Relaxed point defects in SiGe5Sn2 (I-4)

Each is one defect in a periodic cell, named by the atoms that it adds and removes. Nearby atoms may have rearranged, and its site needn't be the most stable one. Unless it was free, the lattice is the bulk crystal's, which may come from another functional.

One interstitial Sn atom (Ge30Si6Sn13, charge +1, atomic moments summing to 0.5 μB), loosely relaxed in r2SCAN:
49
Lattice="2.936 -8.8081 -5.8316 2.936 8.8081 -5.8316 8.8081 -2.936 5.8316" pbc="T T T"
Ge 5.868 -2.95 -8.767
Ge 4.404 4.436 -7.36
Ge 4.39 -4.281 -7.293
Ge 7.376 -1.672 -7.293
Ge 4.317 1.492 -7.212
Sn 5.967 -5.893 -5.933
Si 8.824 -2.962 -5.877
Sn 5.905 -0.075 -5.811
Ge 4.44 -7.574 -4.617
Ge 7.552 1.473 -4.455
Ge 7.546 -4.413 -4.429
Ge 13.392 -4.408 -4.418
Ge 4.256 -1.558 -4.389
Ge 10.104 -1.509 -4.429
Ge 4.229 4.326 -4.352
Sn 3.096 -6.041 -3.029
Ge 8.836 -5.905 -2.965
Sn 11.722 -2.98 -2.983
Ge 8.808 -0.011 -2.985
Sn 5.943 2.888 -2.955
Sn 5.925 -8.854 -2.911
Sn 5.938 -2.962 -2.946
Ge 2.971 -0.051 -2.949
Ge 7.366 -7.193 -1.479
Ge 10.316 -4.61 -1.484
Ge 1.495 -1.372 -1.469
Ge 7.358 -1.3 -1.499
Ge 4.493 1.251 -1.503
Ge 10.257 1.301 -1.48
Ge 7.337 4.553 -1.461
Ge 10.342 -10.487 -1.431
Ge 4.57 -4.566 -1.386
Si 11.77 -5.883 -0.054
Sn 8.856 -2.93 -0.087
Si 5.937 -0.011 -0.06
Si 11.759 5.768 -0.08
Sn 8.812 -8.859 -0.049
Si 5.952 -5.935 -0.04
Si 11.697 -0.037 -0.014
Sn 8.806 2.925 -0.015
Sn 3.077 -2.905 0.125
Ge 10.403 -7.298 1.349
Ge 7.106 -4.32 1.288
Ge 7.198 1.406 1.426
Ge 10.431 -1.502 1.461
Ge 4.705 -1.385 1.5
Sn 8.675 -5.757 2.753
Ge 5.913 -2.952 2.923
Sn 8.81 -0.043 2.908

One interstitial Sn atom (Ge30Si6Sn13, charge -1, atomic moments summing to 0.5 μB), loosely relaxed in r2SCAN:
49
Lattice="2.936 -8.8081 -5.8316 2.936 8.8081 -5.8316 8.8081 -2.936 5.8316" pbc="T T T"
Sn 8.741 -0.004 -8.764
Ge 6.288 -3.71 -8.16
Ge 4.382 1.679 -7.287
Ge 7.362 -1.692 -7.247
Ge 3.431 -5.25 -6.328
Sn 6.093 -5.665 -6.131
Sn 5.855 -0.005 -5.876
Si 8.852 -2.862 -5.798
Ge 4.35 -7.222 -4.484
Ge 7.602 1.427 -4.476
Ge 7.573 -4.342 -4.398
Ge 13.662 -4.307 -4.419
Ge 4.232 -1.522 -4.437
Ge 10.163 -1.442 -4.377
Ge 4.345 4.324 -4.435
Ge 8.799 -5.871 -2.952
Ge 2.948 -5.834 -2.95
Sn 5.878 -2.955 -2.952
Sn 11.845 -2.892 -3.031
Ge 2.94 -0.015 -3.003
Sn 5.995 2.867 -3.028
Ge 8.837 0.002 -2.922
Sn 11.645 3.007 -2.827
Sn 12.565 -6.156 -2.554
Ge 4.466 1.283 -1.57
Ge 10.192 -10.351 -1.493
Ge 7.267 -7.118 -1.487
Ge 10.239 -4.444 -1.518
Ge 7.263 -1.253 -1.486
Ge 1.4 -1.182 -1.466
Ge 7.248 4.619 -1.494
Ge 4.386 -4.504 -1.44
Ge 10.217 1.355 -1.375
Si 11.759 -11.518 -0.097
Sn 8.725 -2.882 -0.054
Si 5.82 0.032 -0.083
Sn 8.744 -8.692 -0.014
Si 5.859 -5.819 -0.047
Si 11.549 -5.791 0.023
Sn 2.898 -2.84 -0.033
Si 11.745 0.045 -0.038
Sn 8.831 3.139 0.002
Ge 10.479 -1.463 1.34
Ge 7.131 1.537 1.292
Ge 7.136 -4.388 1.445
Ge 4.548 -1.378 1.417
Ge 10.321 -7.245 1.542
Sn 8.695 -0.083 2.684
Ge 5.802 -2.898 2.867

One interstitial Sn atom (Ge30Si6Sn13, charge -3, atomic moments summing to 0.5 μB), loosely relaxed in r2SCAN:
49
Lattice="2.936 -8.8081 -5.8316 2.936 8.8081 -5.8316 8.8081 -2.936 5.8316" pbc="T T T"
Sn 8.73 0.003 -8.752
Ge 6.444 -3.754 -8.116
Ge 4.352 1.679 -7.268
Ge 7.421 -1.693 -7.241
Ge 3.512 -5.256 -6.309
Sn 6.113 -5.635 -6.133
Sn 5.861 -0.019 -5.908
Si 8.876 -2.861 -5.771
Ge 4.376 -7.193 -4.466
Ge 13.708 -4.219 -4.489
Ge 4.223 -1.524 -4.475
Ge 7.58 1.416 -4.47
Ge 4.331 4.331 -4.457
Ge 7.576 -4.325 -4.377
Ge 10.182 -1.434 -4.355
Ge 2.919 -5.858 -2.952
Sn 5.847 -2.951 -2.963
Sn 11.856 -2.911 -3.028
Ge 2.913 -0.034 -3.035
Sn 5.954 2.851 -3.025
Ge 8.691 5.895 -2.955
Ge 8.79 -5.864 -2.942
Ge 8.809 -0.014 -2.913
Sn 11.598 2.971 -2.817
Sn 12.762 -6.079 -2.578
Ge 10.187 -10.318 -1.575
Ge 4.419 1.258 -1.568
Ge 7.275 -7.128 -1.471
Ge 4.374 -4.525 -1.455
Ge 10.273 -4.481 -1.504
Ge 7.227 -1.268 -1.468
Ge 1.364 -1.178 -1.494
Ge 7.226 4.582 -1.473
Ge 10.174 1.332 -1.336
Si 11.776 -11.429 -0.16
Sn 2.872 -2.851 -0.077
Sn 8.71 -2.915 -0.061
Si 5.777 0.028 -0.076
Sn 8.777 -8.695 -0.01
Si 11.631 -5.862 -0.04
Si 5.847 -5.833 -0.044
Si 11.704 0.014 -0.019
Sn 8.832 3.148 0.052
Ge 7.089 1.532 1.29
Ge 10.409 -1.452 1.373
Ge 4.502 -1.399 1.416
Ge 10.341 -7.207 1.542
Ge 7.1 -4.4 1.461
Sn 8.73 0.052 2.737

One interstitial Sn atom (Ge30Si6Sn13, charge -5, atomic moments summing to 0.5 μB), loosely relaxed in r2SCAN:
49
Lattice="2.936 -8.8081 -5.8316 2.936 8.8081 -5.8316 8.8081 -2.936 5.8316" pbc="T T T"
Ge 5.877 -2.895 -8.797
Ge 4.482 -4.189 -7.263
Ge 7.381 -1.593 -7.313
Ge 4.442 1.687 -7.285
Si 2.988 -2.938 -5.906
Si 8.784 -2.869 -5.86
Sn 5.742 5.836 -5.912
Sn 5.863 -0.02 -5.833
Si 8.695 2.893 -5.826
Sn 5.996 -5.781 -5.738
Ge 4.278 -7.339 -4.433
Ge 13.462 -4.258 -4.405
Ge 4.317 -1.627 -4.37
Ge 10.111 -1.459 -4.38
Ge 4.189 4.346 -4.402
Ge 7.722 -4.367 -4.273
Ge 7.441 1.506 -4.326
Ge 9.774 -5.62 -3.775
Ge 9.245 -7.993 -3.487
Ge 2.963 -5.847 -2.99
Ge 3.049 -0.106 -2.968
Sn 6.001 -2.938 -2.867
Sn 11.769 -2.896 -2.881
Ge 8.849 0.042 -2.902
Sn 5.809 2.935 -2.855
Sn 5.9 -8.699 -2.842
Ge 7.389 -6.845 -1.563
Ge 10.13 -10.34 -1.503
Ge 10.311 -4.664 -1.544
Ge 4.404 -4.555 -1.45
Ge 1.383 -1.261 -1.518
Ge 10.382 1.434 -1.518
Ge 7.293 4.648 -1.463
Ge 4.373 1.281 -1.396
Ge 7.348 -1.158 -1.321
Sn 8.643 -8.701 -0.102
Sn 8.804 -3.025 -0.099
Si 11.745 0.017 -0.11
Si 5.756 0.055 0.084
Sn 8.823 3.077 0.061
Sn 8.55 0.416 1
Ge 10.465 -7.343 1.298
Ge 10.565 -1.578 1.301
Ge 7.069 -4.412 1.39
Ge 4.379 -1.446 1.367
Sn 8.85 -5.846 2.729
Ge 5.756 -2.887 2.806
Sn 9.601 -0.702 3.662
Si 8.781 -2.838 5.743

One interstitial Ge atom (Ge31Si6Sn12, charge -2), loosely relaxed in r2SCAN:
49
Lattice="2.936 -8.8081 -5.8316 2.936 8.8081 -5.8316 8.8081 -2.936 5.8316" pbc="T T T"
Ge 5.89 -2.913 -9.124
Ge 5.843 2.92 -8.772
Sn 8.693 -0.153 -8.635
Ge 4.341 1.61 -7.324
Ge 7.124 -1.845 -7.195
Ge 5.126 -3.667 -6.128
Si 8.78 -3 -5.854
Sn 5.777 -0.017 -5.824
Sn 11.698 0.023 -5.842
Sn 5.966 -6.01 -5.595
Si 2.953 -2.953 -5.588
Ge 13.404 -4.253 -4.615
Ge 4.302 4.364 -4.599
Ge 10.069 -1.518 -4.42
Ge 7.469 1.492 -4.431
Ge 4.204 -7.451 -4.327
Ge 7.663 -4.451 -4.288
Ge 4.135 -1.373 -4.23
Sn 5.89 -2.951 -3.035
Sn 11.74 -2.992 -2.984
Ge 8.762 -0.009 -2.962
Sn 5.842 2.977 -2.983
Ge 8.891 -5.93 -2.867
Ge 2.832 0.166 -2.906
Sn 11.639 2.968 -2.917
Ge 12.563 -6.455 -2.356
Ge 10.274 -10.32 -1.556
Ge 7.257 -7.193 -1.48
Ge 4.448 -4.56 -1.532
Ge 7.262 -1.307 -1.466
Ge 1.397 -1.244 -1.495
Ge 10.21 1.315 -1.454
Ge 4.366 1.387 -1.469
Ge 7.303 4.616 -1.513
Ge 10.436 -4.692 -1.415
Sn 8.802 -2.988 -0.145
Sn 2.975 -2.895 -0.139
Si 5.778 0.017 -0.129
Si 11.707 -0.008 -0.103
Si 5.839 -5.868 -0.046
Sn 8.732 2.965 -0.024
Ge 10.382 -1.442 1.325
Ge 7.054 1.429 1.327
Ge 7.138 -4.389 1.377
Ge 4.509 -1.384 1.395
Ge 10.35 -7.311 1.522
Sn 8.773 0.04 2.728
Ge 5.851 -2.881 2.829
Si 8.792 -2.789 5.679

One interstitial Ge atom (Ge31Si6Sn12, charge -4), loosely relaxed in r2SCAN:
49
Lattice="2.936 -8.8081 -5.8316 2.936 8.8081 -5.8316 8.8081 -2.936 5.8316" pbc="T T T"
Ge 5.911 -2.899 -8.791
Ge 7.406 -1.574 -7.322
Ge 4.473 1.705 -7.287
Ge 4.502 -4.183 -7.243
Si 3.002 -2.925 -5.887
Si 8.799 -2.892 -5.87
Sn 5.768 5.893 -5.909
Sn 5.984 -5.83 -5.764
Sn 5.886 -0.007 -5.829
Si 8.711 2.888 -5.838
Ge 4.271 -7.361 -4.422
Ge 13.445 -4.319 -4.41
Ge 4.281 -1.551 -4.367
Ge 10.1 -1.474 -4.371
Ge 4.216 4.362 -4.419
Ge 7.706 -4.377 -4.315
Ge 7.456 1.515 -4.334
Ge 9.673 -5.654 -3.637
Ge 9.372 -8.127 -3.489
Ge 2.993 -5.831 -2.988
Ge 2.966 0.024 -3.019
Sn 5.971 -2.95 -2.917
Sn 11.819 -2.866 -2.91
Ge 8.864 0.055 -2.91
Sn 5.819 2.939 -2.858
Sn 5.939 -8.675 -2.845
Ge 7.396 -6.834 -1.539
Ge 10.392 -4.594 -1.526
Ge 1.396 -1.224 -1.537
Ge 10.328 1.484 -1.48
Ge 10.123 -10.355 -1.442
Ge 4.415 -4.531 -1.433
Ge 7.355 -1.224 -1.416
Ge 4.384 1.264 -1.41
Ge 7.331 4.585 -1.424
Sn 8.626 -8.69 -0.067
Sn 8.797 -3.032 -0.122
Si 11.757 0.058 -0.14
Si 5.803 0 0.016
Sn 8.694 2.975 0.229
Ge 8.373 0.309 0.869
Ge 10.418 -1.422 1.247
Ge 10.466 -7.331 1.316
Ge 7.112 -4.435 1.372
Ge 4.455 -1.442 1.413
Sn 8.859 -5.85 2.761
Ge 5.814 -2.938 2.831
Sn 9.519 -0.64 3.63
Si 8.781 -2.877 5.763

One interstitial Ge atom (Ge31Si6Sn12, charge +1, atomic moments summing to 0.5 μB), loosely relaxed in r2SCAN:
49
Lattice="2.936 -8.8081 -5.8316 2.936 8.8081 -5.8316 8.8081 -2.936 5.8316" pbc="T T T"
Ge 5.897 -2.936 -8.767
Ge 4.409 -4.205 -7.271
Ge 7.366 -1.63 -7.28
Ge 4.424 1.656 -7.301
Sn 5.886 -5.87 -5.857
Si 8.815 -2.919 -5.856
Sn 5.886 0.014 -5.858
Si 3.021 2.932 -5.84
Ge 4.257 -7.354 -4.412
Ge 13.409 -4.364 -4.366
Ge 7.493 -4.341 -4.421
Ge 4.209 -1.452 -4.445
Ge 10.139 -1.489 -4.426
Ge 7.507 1.5 -4.41
Ge 4.273 4.381 -4.371
Ge 2.96 -5.859 -2.962
Sn 5.778 -2.983 -3.014
Ge 8.825 -0.005 -2.978
Sn 5.873 -8.794 -2.924
Ge 8.716 -5.754 -2.877
Sn 11.769 -2.903 -2.931
Sn 5.881 2.911 -2.918
Ge 8.791 5.86 -2.912
Ge 2.991 -0.071 -2.848
Ge 10.328 -4.554 -1.472
Ge 7.227 -1.349 -1.549
Ge 10.264 -10.489 -1.401
Ge 7.302 -7.156 -1.434
Ge 4.414 -4.577 -1.441
Ge 1.437 -1.325 -1.418
Ge 4.448 1.301 -1.42
Ge 10.34 1.306 -1.443
Ge 7.295 4.562 -1.441
Sn 8.823 -8.777 -0.017
Si 5.861 -5.866 -0.021
Si 11.742 -5.857 -0.046
Sn 8.798 -3.03 0.011
Sn 2.953 -2.94 0.014
Si 0.014 -0.006 -0.001
Si 5.865 -0.007 0.016
Sn 8.813 2.984 0.029
Ge 8.731 -0.17 0.184
Ge 10.475 -7.302 1.406
Ge 7.136 -4.45 1.467
Ge 10.568 -1.475 1.503
Ge 4.574 -1.442 1.462
Ge 7.086 1.512 1.542
Sn 8.847 -5.861 2.871
Sn 8.766 -0.004 3.029

One interstitial Ge atom (Ge31Si6Sn12, charge -1, atomic moments summing to 0.5 μB), loosely relaxed in r2SCAN:
49
Lattice="2.936 -8.8081 -5.8316 2.936 8.8081 -5.8316 8.8081 -2.936 5.8316" pbc="T T T"
Ge 5.899 -2.951 -8.873
Sn 8.794 -0.02 -8.746
Ge 7.325 -1.665 -7.255
Ge 4.35 1.636 -7.31
Ge 5.287 -3.524 -6.278
Sn 11.705 0.014 -5.853
Sn 5.913 -5.978 -5.797
Si 8.787 -2.976 -5.835
Sn 5.821 0.007 -5.842
Ge 13.388 -4.331 -4.487
Ge 4.246 4.343 -4.47
Ge 4.214 -7.393 -4.392
Ge 7.591 -4.478 -4.363
Ge 10.088 -1.506 -4.41
Ge 7.495 1.493 -4.426
Ge 4.168 -1.454 -4.345
Ge 2.915 -5.877 -2.955
Sn 5.874 -2.982 -3.016
Ge 8.783 -0.007 -2.96
Sn 5.861 2.936 -2.954
Ge 8.882 -5.903 -2.91
Sn 11.722 -2.962 -2.941
Ge 2.86 0.048 -2.944
Ge 12.283 -6.377 -2.444
Ge 10.244 -10.415 -1.492
Ge 7.299 -7.152 -1.476
Ge 4.408 -4.558 -1.485
Ge 1.394 -1.268 -1.471
Ge 7.232 -1.281 -1.507
Ge 4.38 1.304 -1.508
Ge 10.26 1.308 -1.474
Ge 7.29 4.581 -1.461
Ge 10.244 -4.529 -1.388
Sn 2.914 -2.918 -0.065
Si 5.778 -0.007 -0.111
Si 11.71 -0.008 -0.062
Si 5.843 -5.864 -0.047
Si 11.716 -5.843 0.014
Sn 8.698 -2.886 -0.048
Sn 8.765 2.926 -0.012
Ge 10.424 -7.312 1.421
Ge 7.127 -4.419 1.416
Ge 10.403 -1.453 1.374
Ge 4.533 -1.435 1.392
Ge 7.1 1.368 1.362
Sn 8.778 -0.047 2.848
Sn 8.772 -5.861 2.878
Ge 5.828 -2.929 2.87
Si 8.775 -2.867 5.749

One interstitial Ge atom (Ge31Si6Sn12, charge -3, atomic moments summing to 0.5 μB), loosely relaxed in r2SCAN:
49
Lattice="2.936 -8.8081 -5.8316 2.936 8.8081 -5.8316 8.8081 -2.936 5.8316" pbc="T T T"
Ge 5.911 -2.88 -8.78
Ge 4.468 -4.147 -7.252
Ge 7.403 -1.559 -7.312
Ge 4.448 1.716 -7.295
Si 2.989 -2.903 -5.864
Si 8.815 -2.875 -5.873
Si 8.746 2.93 -5.856
Sn 5.932 -5.845 -5.82
Sn 5.881 0.022 -5.836
Ge 4.256 -7.351 -4.422
Ge 7.664 -4.398 -4.384
Ge 13.413 -4.333 -4.393
Ge 4.301 -1.534 -4.37
Ge 10.109 -1.447 -4.374
Ge 7.481 1.533 -4.369
Ge 4.224 4.392 -4.419
Ge 9.459 -8.325 -3.455
Ge 9.458 -5.84 -3.495
Ge 2.983 -5.828 -2.982
Ge 2.977 0.01 -3.009
Sn 5.929 -8.673 -2.868
Sn 5.982 -2.955 -2.93
Sn 11.799 -2.868 -2.908
Ge 8.855 0.076 -2.914
Sn 5.84 2.959 -2.896
Ge 7.409 -6.865 -1.544
Ge 10.38 -4.615 -1.53
Ge 1.415 -1.222 -1.509
Ge 10.306 1.494 -1.454
Ge 10.16 -10.385 -1.404
Ge 4.42 -4.525 -1.449
Ge 7.351 -1.22 -1.433
Ge 4.399 1.298 -1.448
Ge 7.329 4.59 -1.428
Sn 8.677 -8.684 -0.053
Sn 8.818 -3.012 -0.139
Sn 2.867 -2.904 -0.068
Si 11.758 0.077 -0.121
Si 11.709 -11.707 -0.035
Si 5.801 0.019 -0.024
Sn 8.665 2.962 0.231
Ge 8.374 0.277 0.819
Ge 10.468 -1.454 1.246
Ge 10.463 -7.305 1.357
Ge 7.139 -4.408 1.373
Ge 4.489 -1.419 1.423
Sn 8.846 -5.822 2.802
Ge 5.838 -2.928 2.853
Sn 9.52 -0.596 3.573

One interstitial Si atom (Ge30Si7Sn12, charge -2), loosely relaxed in r2SCAN:
49
Lattice="2.936 -8.8081 -5.8316 2.936 8.8081 -5.8316 8.8081 -2.936 5.8316" pbc="T T T"
Ge 5.855 -2.847 -9.25
Ge 5.856 2.935 -8.744
Sn 8.643 -0.262 -8.456
Ge 4.33 1.64 -7.325
Ge 6.727 -2.191 -6.967
Ge 4.981 -3.903 -6.215
Si 8.751 -2.972 -5.872
Sn 5.754 0.001 -5.827
Sn 6.085 -6.041 -5.379
Si 3.002 -2.885 -5.418
Ge 13.359 -4.175 -4.696
Ge 4.285 4.393 -4.649
Ge 7.447 1.518 -4.45
Ge 10.048 -1.48 -4.43
Ge 4.228 -7.482 -4.236
Ge 7.739 -4.364 -4.176
Ge 4.186 -1.291 -4.144
Sn 11.748 -2.955 -3.002
Ge 8.722 0.018 -2.961
Sn 5.802 3.01 -3.006
Sn 5.93 -2.872 -2.918
Ge 2.799 0.221 -2.893
Sn 11.633 3.021 -2.916
Ge 8.95 -5.915 -2.779
Si 12.781 -6.845 -2.486
Ge 11.087 -5.227 -1.805
Ge 10.293 -10.3 -1.569
Ge 7.266 4.672 -1.576
Ge 7.265 -7.186 -1.46
Ge 4.473 -4.553 -1.506
Ge 1.418 -1.233 -1.489
Ge 10.204 1.348 -1.492
Ge 4.33 1.447 -1.458
Ge 7.334 -1.281 -1.369
Sn 8.922 -3.221 -0.429
Si 5.738 0.029 -0.164
Sn 3.004 -2.865 -0.131
Si 11.675 0.007 -0.119
Sn 8.693 3.006 -0.101
Sn 8.798 -8.761 -0.005
Si 5.873 -5.847 -0.014
Ge 10.354 -1.569 1.163
Ge 7.193 -4.32 1.328
Ge 6.97 1.489 1.255
Ge 4.488 -1.323 1.431
Ge 10.351 -7.296 1.57
Sn 8.665 -0.083 2.475
Ge 5.869 -2.849 2.797
Si 8.849 -2.743 5.671

One interstitial Si atom (Ge30Si7Sn12, charge -4), loosely relaxed in r2SCAN:
49
Lattice="2.936 -8.8081 -5.8316 2.936 8.8081 -5.8316 8.8081 -2.936 5.8316" pbc="T T T"
Ge 5.933 -3.023 -8.776
Ge 4.421 -4.308 -7.298
Ge 7.429 -1.687 -7.303
Ge 4.452 1.59 -7.329
Sn 5.928 -5.956 -5.979
Si 3.065 -2.958 -5.869
Si 8.821 -3.039 -5.875
Si 3 2.875 -5.926
Si 2.959 8.714 -5.851
Sn 5.91 -0.056 -5.844
Sn 11.755 -0.123 -5.775
Si 8.792 2.943 -5.825
Ge 9.182 -6.513 -5.049
Ge 4.302 -7.4 -4.459
Ge 4.323 4.348 -4.468
Ge 7.496 -4.477 -4.416
Ge 13.414 -4.484 -4.392
Ge 10.074 -1.584 -4.376
Ge 4.189 -1.462 -4.353
Ge 7.512 1.488 -4.39
Sn 5.881 -2.94 -3.064
Sn 5.941 -8.818 -2.95
Ge 3.011 -5.911 -2.97
Ge 8.844 -0.026 -2.952
Ge 2.876 0.087 -3.035
Sn 11.764 -3.014 -2.932
Sn 5.854 2.878 -2.884
Ge 8.88 -5.981 -2.727
Sn 10.909 -8.099 -2.362
Ge 4.482 -4.562 -1.484
Ge 7.324 -1.373 -1.542
Ge 1.493 -1.306 -1.497
Ge 4.482 1.091 -1.455
Ge 10.414 1.289 -1.543
Ge 10.352 -10.52 -1.438
Ge 10.345 -4.591 -1.358
Ge 7.433 4.477 -1.426
Ge 7.302 -7.225 -1.314
Sn 3.033 -2.884 -0.029
Sn 8.91 -2.861 -0.032
Si 6.197 -0.036 0.087
Sn 8.872 2.699 0.077
Si 8.406 0.249 1.044
Ge 10.533 -7.347 1.372
Ge 7.239 -4.392 1.372
Ge 4.724 -1.4 1.43
Ge 10.359 -1.223 1.498
Sn 8.888 -5.888 2.81
Ge 5.907 -2.976 2.886

One interstitial Si atom (Ge30Si7Sn12, charge +1, atomic moments summing to 0.4 μB), loosely relaxed in r2SCAN:
49
Lattice="2.936 -8.8081 -5.8316 2.936 8.8081 -5.8316 8.8081 -2.936 5.8316" pbc="T T T"
Ge 5.899 -2.93 -8.771
Ge 4.416 -4.204 -7.272
Ge 7.372 -1.627 -7.286
Ge 4.431 1.662 -7.304
Sn 5.899 -5.876 -5.862
Si 8.819 -2.915 -5.86
Sn 5.89 0.015 -5.863
Si 3.026 2.938 -5.845
Ge 4.263 -7.352 -4.414
Ge 13.409 -4.356 -4.368
Ge 7.497 -4.336 -4.424
Ge 10.143 -1.484 -4.433
Ge 4.21 -1.446 -4.443
Ge 7.509 1.502 -4.417
Ge 4.277 4.39 -4.378
Ge 2.966 -5.855 -2.967
Sn 5.785 -2.973 -3.007
Ge 8.828 -0.004 -2.991
Sn 5.883 -8.793 -2.931
Ge 8.722 -5.753 -2.873
Sn 11.772 -2.894 -2.931
Ge 2.964 -0.059 -2.865
Sn 5.883 2.914 -2.924
Sn 11.745 2.895 -2.915
Ge 8.797 5.859 -2.92
Ge 7.265 -1.34 -1.558
Ge 10.335 -4.547 -1.47
Ge 10.264 -10.49 -1.401
Ge 7.308 -7.158 -1.434
Ge 4.42 -4.573 -1.443
Ge 1.425 -1.334 -1.43
Ge 4.455 1.285 -1.434
Ge 10.275 1.252 -1.386
Ge 7.298 4.567 -1.446
Sn 8.831 -8.776 -0.014
Si 5.866 -5.864 -0.023
Si 11.745 -5.86 -0.041
Sn 8.787 -3.026 0.023
Sn 2.96 -2.928 0.005
Si 0.022 -0.004 -0.004
Si 5.896 -0.016 0.012
Sn 8.818 2.993 0.022
Si 8.636 -0.238 0.259
Ge 10.469 -7.295 1.418
Ge 7.144 -4.468 1.482
Ge 4.59 -1.438 1.455
Ge 10.54 -1.438 1.476
Ge 7.107 1.531 1.516
Sn 8.753 0.007 3.032

One interstitial Si atom (Ge30Si7Sn12, charge -3, atomic moments summing to 0.5 μB), loosely relaxed in r2SCAN:
49
Lattice="2.936 -8.8081 -5.8316 2.936 8.8081 -5.8316 8.8081 -2.936 5.8316" pbc="T T T"
Ge 5.917 -3.027 -8.771
Ge 4.397 -4.329 -7.322
Ge 7.419 -1.714 -7.292
Ge 4.464 1.569 -7.329
Sn 5.921 -5.935 -5.941
Si 3.052 -2.974 -5.872
Si 3.036 2.862 -5.911
Si 8.831 -3.027 -5.845
Sn 5.916 -0.07 -5.839
Sn 11.763 -0.12 -5.791
Si 8.8 2.94 -5.822
Si 2.978 8.723 -5.84
Ge 9.233 -6.48 -5.142
Ge 4.324 4.354 -4.453
Ge 4.309 -7.402 -4.435
Ge 13.423 -4.46 -4.383
Ge 7.49 -4.439 -4.39
Ge 10.09 -1.567 -4.367
Ge 4.173 -1.456 -4.364
Ge 7.521 1.479 -4.392
Ge 3.009 -5.913 -2.96
Sn 5.851 -2.925 -3.037
Ge 2.862 0.082 -3.011
Sn 5.921 -8.833 -2.921
Sn 11.759 -3.016 -2.926
Ge 8.847 -0.022 -2.938
Sn 5.871 2.869 -2.887
Ge 8.849 -5.985 -2.766
Sn 10.871 -8.113 -2.414
Ge 10.472 1.253 -1.558
Ge 4.482 -4.573 -1.476
Ge 7.341 -1.38 -1.527
Ge 1.499 -1.322 -1.473
Ge 10.369 -10.524 -1.437
Ge 10.338 -4.611 -1.372
Ge 4.462 1.122 -1.445
Ge 7.408 4.483 -1.421
Ge 7.296 -7.232 -1.324
Sn 3.045 -2.901 -0.016
Sn 8.921 -2.869 -0.004
Si 6.118 -0.048 0.033
Sn 8.954 2.749 -0.008
Si 8.365 0.28 0.945
Ge 10.528 -7.362 1.375
Ge 7.237 -4.405 1.39
Ge 4.705 -1.41 1.46
Ge 10.349 -1.168 1.521
Sn 8.908 -5.884 2.812
Ge 5.921 -2.984 2.911

Sn in place of one Si atom (Ge30Si5Sn13, charge -2), loosely relaxed in r2SCAN:
48
Lattice="2.936 -8.8081 -5.8316 2.936 8.8081 -5.8316 8.8081 -2.936 5.8316" pbc="T T T"
Ge 5.841 -2.978 -8.706
Sn 8.829 0.003 -8.684
Ge 4.345 1.676 -7.263
Ge 4.348 -4.249 -7.205
Ge 7.345 -1.645 -7.246
Sn 5.876 0.043 -5.873
Sn 5.902 -5.837 -5.799
Si 8.782 -2.889 -5.827
Sn 14.646 -2.938 -5.805
Si 8.777 2.959 -5.823
Sn 5.851 5.864 -5.815
Ge 4.261 -1.468 -4.414
Ge 10.076 -1.444 -4.369
Ge 7.49 1.518 -4.361
Ge 4.205 4.372 -4.357
Ge 13.219 -4.502 -4.251
Ge 7.533 -4.334 -4.346
Ge 4.335 -7.272 -4.236
Ge 2.974 0.004 -2.964
Sn 11.717 2.908 -2.955
Ge 8.74 5.89 -2.952
Ge 8.805 -5.857 -2.903
Ge 2.939 -5.824 -2.878
Sn 5.871 -2.901 -2.921
Sn 11.679 -2.909 -2.893
Ge 8.768 0.027 -2.91
Sn 5.862 2.946 -2.894
Ge 10.161 -10.341 -1.522
Ge 1.528 -1.379 -1.537
Ge 7.307 -7.129 -1.39
Ge 10.272 -4.554 -1.384
Ge 4.424 -4.53 -1.401
Ge 7.284 -1.263 -1.399
Ge 4.405 1.306 -1.405
Ge 10.282 1.3 -1.41
Ge 7.278 4.627 -1.405
Sn 8.795 -8.747 0.016
Si 11.73 -5.843 -0.005
Sn 8.774 -2.909 0.022
Si 5.839 0.005 0.005
Si 11.735 0.005 -0.009
Sn 8.724 2.911 -0.037
Ge 4.531 -1.424 1.441
Ge 10.462 -7.301 1.457
Ge 7.124 -4.412 1.474
Ge 10.448 -1.423 1.47
Ge 7.114 1.45 1.462
Sn 8.778 0.041 2.891

Ge in place of one Sn atom (Ge31Si6Sn11, charge -2), loosely relaxed in r2SCAN:
48
Lattice="2.936 -8.8081 -5.8316 2.936 8.8081 -5.8316 8.8081 -2.936 5.8316" pbc="T T T"
Ge 5.887 2.895 -8.762
Ge 5.968 -2.887 -8.673
Sn 8.75 -0.101 -8.662
Ge 4.401 -4.253 -7.301
Ge 4.387 1.661 -7.218
Ge 7.113 -1.405 -6.968
Si 2.963 -2.955 -5.869
Si 8.762 -2.885 -5.907
Sn 5.871 -5.894 -5.812
Sn 11.735 -0.002 -5.832
Sn 5.863 5.853 -5.823
Ge 5.223 0.756 -5.091
Ge 4.308 -1.473 -4.478
Ge 7.546 1.419 -4.502
Ge 4.26 -7.416 -4.373
Ge 7.55 -4.386 -4.422
Ge 13.404 -4.424 -4.355
Ge 10.124 -1.542 -4.379
Ge 4.211 4.382 -4.364
Ge 8.847 -5.89 -2.957
Sn 5.901 -2.938 -2.967
Ge 8.827 -0.012 -2.969
Sn 5.857 2.847 -2.997
Sn 11.801 -2.939 -2.888
Ge 2.945 -0.057 -2.934
Ge 8.796 5.834 -2.928
Ge 7.33 -7.185 -1.499
Ge 4.436 -4.564 -1.467
Ge 7.319 -1.291 -1.457
Ge 10.26 1.333 -1.463
Ge 7.245 4.565 -1.466
Ge 10.285 -10.465 -1.438
Ge 10.315 -4.584 -1.448
Ge 1.427 -1.311 -1.428
Ge 4.405 1.28 -1.433
Si 5.898 -5.89 -0.062
Sn 8.814 -2.939 -0.019
Si 5.857 -0.016 -0.005
Si 11.703 0.04 -0.021
Sn 8.797 2.985 -0.034
Si 11.726 5.852 0.009
Ge 10.481 -7.332 1.426
Ge 7.177 -4.45 1.42
Ge 10.462 -1.458 1.433
Ge 7.203 1.431 1.41
Ge 4.561 -1.451 1.457
Sn 8.828 -5.887 2.894
Sn 8.814 -0.029 2.9
